Relaxed structures: P63/mmc Ta2GaC(0001) on I4/mcm CuAl2(110)

7 cells of Ta2GaC(0001) on 3 of CuAl2(110), with [1-540] along [1-13]; the film is strained by +3.4% and +1.3% in the plane and −2.4% along its normal. The learned potential PET-MAD placed the film on the substrate, for up to three pairs of terminations. DFT then relaxed up to 6 Å on each side of the interface, with the rest of the substrate held and the rest of the film rigid, and the same atoms of each slab alone.

The interface (36 Al, 14 C, 18 Cu, 14 Ga and 28 Ta atoms), relaxed in r2SCAN+rVV10:
110
Lattice="7.1868 4.2355 0 -7.1868 4.2355 0 0 0 38.4" pbc="T T F"
Al -0.003 2.121 7.091
Al -2.399 6.357 7.091
Al 2.392 6.357 7.091
Cu -5.989 4.237 7.53
Cu -3.593 4.236 7.527
Cu -1.198 4.237 7.53
Cu 1.199 4.236 7.527
Cu 3.593 4.237 7.53
Cu 5.99 4.236 7.527
Al -2.396 2.119 8.239
Al 2.395 2.119 8.239
Al 0 6.355 8.239
Al -0.001 0.754 9.632
Al -4.793 3.489 9.631
Al -0.002 3.489 9.631
Al 4.79 3.489 9.631
Al -2.397 4.99 9.632
Al 2.394 4.99 9.632
Al -2.395 2.118 10.966
Al 2.396 2.118 10.966
Al 0 6.354 10.966
Cu -5.989 4.236 11.718
Cu -3.593 4.236 11.718
Cu -1.198 4.236 11.718
Cu 1.198 4.236 11.718
Cu 3.593 4.236 11.718
Cu 5.989 4.236 11.718
Al 0 2.118 12.488
Al -2.396 6.353 12.488
Al 2.396 6.353 12.488
Al -2.402 3.461 13.832
Al 2.393 3.5 13.814
Al -4.783 4.985 13.815
Al 0 4.996 13.838
Al 4.8 4.993 13.819
Al 0.007 7.69 13.833
Al -0.077 2.113 15.197
Al -2.26 6.312 15.213
Al 2.384 6.389 15.222
Cu 5.981 4.173 15.927
Cu 3.608 4.253 15.93
Cu -6.028 4.221 15.951
Cu -3.576 4.222 15.952
Cu -1.153 4.224 15.951
Cu 1.208 4.335 15.957
Al 2.376 2.133 16.241
Al -2.368 2.105 16.786
Al -0.025 6.348 17.77
Al 2.586 5.468 18.013
Al -0.532 0.632 18.095
Al 4.246 3.088 18.077
Al 0.545 3.296 18.075
Al -4.926 4.338 18.127
Al -2.107 4.407 18.136
Ta -2.389 2.164 20.094
Ta 1.688 6.972 20.233
Ta 0.718 1.558 20.25
Ta 2.738 3.968 20.277
Ta -0.339 4.612 20.284
Ta -3.432 5.22 20.28
Ta -1.342 7.583 20.272
C -0.715 2.758 21.406
C -3.755 3.349 21.397
C 4.457 4.604 21.41
C 2.388 2.172 21.488
C 1.372 5.185 21.474
C -1.719 5.793 21.485
C 0.348 8.217 21.463
Ta -1.049 0.968 22.635
Ta -2.077 3.956 22.641
Ta 3.086 5.799 22.641
Ta 4.101 2.779 22.669
Ta 0.999 3.365 22.66
Ta -5.139 4.568 22.653
Ta -0.003 6.398 22.679
Ga 0.694 1.577 24.767
Ga -2.386 2.182 24.767
Ga 2.747 3.997 24.767
Ga -0.333 4.602 24.767
Ga -3.413 5.207 24.767
Ga 1.721 7.022 24.767
Ga -1.359 7.627 24.767
Ta -1.028 0.954 26.879
Ta 4.105 2.769 26.879
Ta 1.025 3.374 26.879
Ta -2.055 3.979 26.879
Ta -5.135 4.584 26.879
Ta 3.078 5.794 26.879
Ta -0.002 6.399 26.879
C 2.394 2.159 28.095
C -0.686 2.765 28.095
C -3.766 3.37 28.095
C 4.448 4.58 28.095
C 1.368 5.185 28.095
C -1.712 5.79 28.095
C 0.341 8.21 28.095
Ta 0.681 1.551 29.298
Ta -2.399 2.156 29.298
Ta 2.735 3.971 29.298
Ta -0.345 4.576 29.298
Ta -3.425 5.181 29.298
Ta 1.708 6.996 29.298
Ta -1.372 7.601 29.298
Ga -1.033 0.941 31.388
Ga 4.101 2.756 31.388
Ga 1.021 3.362 31.388
Ga -2.059 3.967 31.388
Ga -5.139 4.572 31.388
Ga 3.074 5.782 31.388
Ga -0.006 6.387 31.388

The strained slab of P63/mmc Ta2GaC(0001) alone (14 C, 14 Ga and 28 Ta atoms), relaxed in r2SCAN+rVV10:
56
Lattice="7.1868 4.2355 0 -7.1868 4.2355 0 0 0 25.6" pbc="T T F"
Ta 0.66 1.541 7.268
Ta -2.42 2.146 7.268
Ta 2.714 3.961 7.268
Ta -0.367 4.566 7.268
Ta -3.446 5.171 7.268
Ta 1.687 6.986 7.268
Ta -1.393 7.591 7.268
C 2.368 2.148 8.406
C -0.712 2.754 8.406
C -3.792 3.359 8.406
C 4.421 4.569 8.406
C 1.341 5.174 8.406
C -1.739 5.779 8.406
C 0.314 8.199 8.406
Ta -1.061 0.942 9.624
Ta 4.072 2.758 9.624
Ta 0.992 3.363 9.624
Ta -2.088 3.968 9.624
Ta -5.168 4.573 9.624
Ta 3.046 5.783 9.624
Ta -0.035 6.388 9.624
Ga 0.672 1.562 11.742
Ga -2.408 2.167 11.742
Ga 2.725 3.982 11.742
Ga -0.355 4.587 11.742
Ga -3.435 5.192 11.742
Ga 1.698 7.008 11.742
Ga -1.382 7.613 11.742
Ta -1.051 0.939 13.853
Ta 4.083 2.754 13.853
Ta 1.003 3.359 13.853
Ta -2.077 3.965 13.853
Ta -5.157 4.57 13.853
Ta 3.056 5.78 13.853
Ta -0.024 6.385 13.853
C 2.372 2.145 15.069
C -0.708 2.75 15.069
C -3.788 3.355 15.069
C 4.426 4.565 15.069
C 1.345 5.17 15.069
C -1.735 5.776 15.069
C 0.319 8.196 15.069
Ta 0.659 1.536 16.273
Ta -2.421 2.141 16.273
Ta 2.712 3.957 16.273
Ta -0.368 4.562 16.273
Ta -3.448 5.167 16.273
Ta 1.686 6.982 16.273
Ta -1.394 7.587 16.273
Ga -1.055 0.927 18.362
Ga 4.078 2.742 18.362
Ga 0.999 3.347 18.362
Ga -2.082 3.952 18.362
Ga -5.162 4.557 18.362
Ga 3.052 5.768 18.362
Ga -0.028 6.373 18.362

The interface (36 Al, 14 C, 18 Cu, 14 Ga and 28 Ta atoms), relaxed in r2SCAN+rVV10:
110
Lattice="7.1868 4.2355 0 -7.1868 4.2355 0 0 0 38.4" pbc="T T F"
Al -0.008 0.748 7.133
Al -4.796 3.498 7.131
Al -0.005 3.498 7.131
Al 4.786 3.497 7.131
Al -2.404 4.984 7.133
Al 2.387 4.984 7.133
Al -2.4 2.121 8.382
Al 2.391 2.121 8.382
Al -0.004 6.357 8.382
Cu -5.992 4.241 9.267
Cu -3.597 4.24 9.27
Cu -1.201 4.241 9.267
Cu 1.194 4.24 9.27
Cu 3.59 4.241 9.267
Cu 5.985 4.24 9.27
Al -0.005 2.123 9.97
Al -2.401 6.359 9.97
Al 2.39 6.359 9.97
Al -2.398 3.469 11.364
Al 2.393 3.469 11.364
Al -4.794 5.017 11.366
Al -0.003 5.017 11.366
Al 4.788 5.017 11.366
Al -0.002 7.705 11.364
Al 0 2.118 12.69
Al -2.396 6.353 12.69
Al 2.396 6.353 12.69
Cu -6.005 4.238 13.492
Cu -3.594 4.231 13.464
Cu -1.18 4.233 13.481
Cu 3.594 4.226 13.457
Cu 5.993 4.215 13.48
Cu 1.194 4.255 13.489
Al -2.39 2.101 14.127
Al 2.392 2.123 14.164
Al -0.01 6.358 14.338
Al -4.813 3.391 15.483
Al -2.357 5.05 15.491
Al 0.004 3.479 15.633
Al 4.808 3.514 15.608
Al 2.4 4.908 15.593
Al 0.021 0.636 15.703
Al -2.285 1.99 16.752
Al 2.293 2.164 16.797
Cu -3.604 4.216 17.351
Cu -1.305 4.156 17.692
Cu 3.61 4.212 17.738
Cu -5.888 4.215 17.9
Cu 1.191 4.266 17.897
Al -0.055 6.308 17.898
Al 2.641 6.38 17.946
Cu 6 4.221 17.992
Al 0.002 2.142 18.131
Al -2.692 6.242 18.072
Ta 2.573 3.171 20.121
Ta -3.594 4.383 20.125
Ta 4.623 5.631 20.087
Ta -0.481 3.824 20.232
Ta 0.468 0.727 20.312
Ta 1.494 6.197 20.264
Ta -1.51 6.842 20.294
C 2.238 1.373 21.345
C -0.885 1.991 21.413
C -3.934 2.587 21.384
C 4.255 3.82 21.357
C 1.214 4.372 21.413
C -1.908 5 21.386
C 0.168 7.415 21.496
Ta 0.865 2.579 22.605
Ta -2.245 3.184 22.586
Ta -5.286 3.802 22.613
Ta 5.94 4.418 22.625
Ta 2.91 5.001 22.58
Ta -0.191 5.59 22.634
Ta -3.277 6.208 22.591
Ga 0.518 0.786 24.719
Ga 2.572 3.207 24.719
Ga -0.508 3.812 24.719
Ga -3.589 4.417 24.719
Ga 4.625 5.627 24.719
Ga 1.545 6.232 24.719
Ga -1.535 6.837 24.719
Ta 0.849 2.584 26.831
Ta -2.231 3.189 26.831
Ta -5.311 3.794 26.831
Ta 5.983 4.399 26.831
Ta 2.903 5.004 26.831
Ta -0.177 5.609 26.831
Ta -3.257 6.214 26.831
C 2.219 1.369 28.046
C -0.862 1.974 28.046
C -3.941 2.579 28.046
C 4.272 3.79 28.046
C 1.192 4.395 28.046
C -1.888 5 28.046
C 0.165 7.42 28.046
Ta 0.506 0.761 29.25
Ta 2.559 3.181 29.25
Ta -0.521 3.786 29.25
Ta -3.601 4.391 29.25
Ta 4.612 5.601 29.25
Ta 1.532 6.206 29.25
Ta -1.548 6.811 29.25
Ga 0.845 2.571 31.34
Ga -2.235 3.176 31.34
Ga -5.315 3.782 31.34
Ga 5.978 4.387 31.34
Ga 2.898 4.992 31.34
Ga -0.182 5.597 31.34
Ga -3.262 6.202 31.34
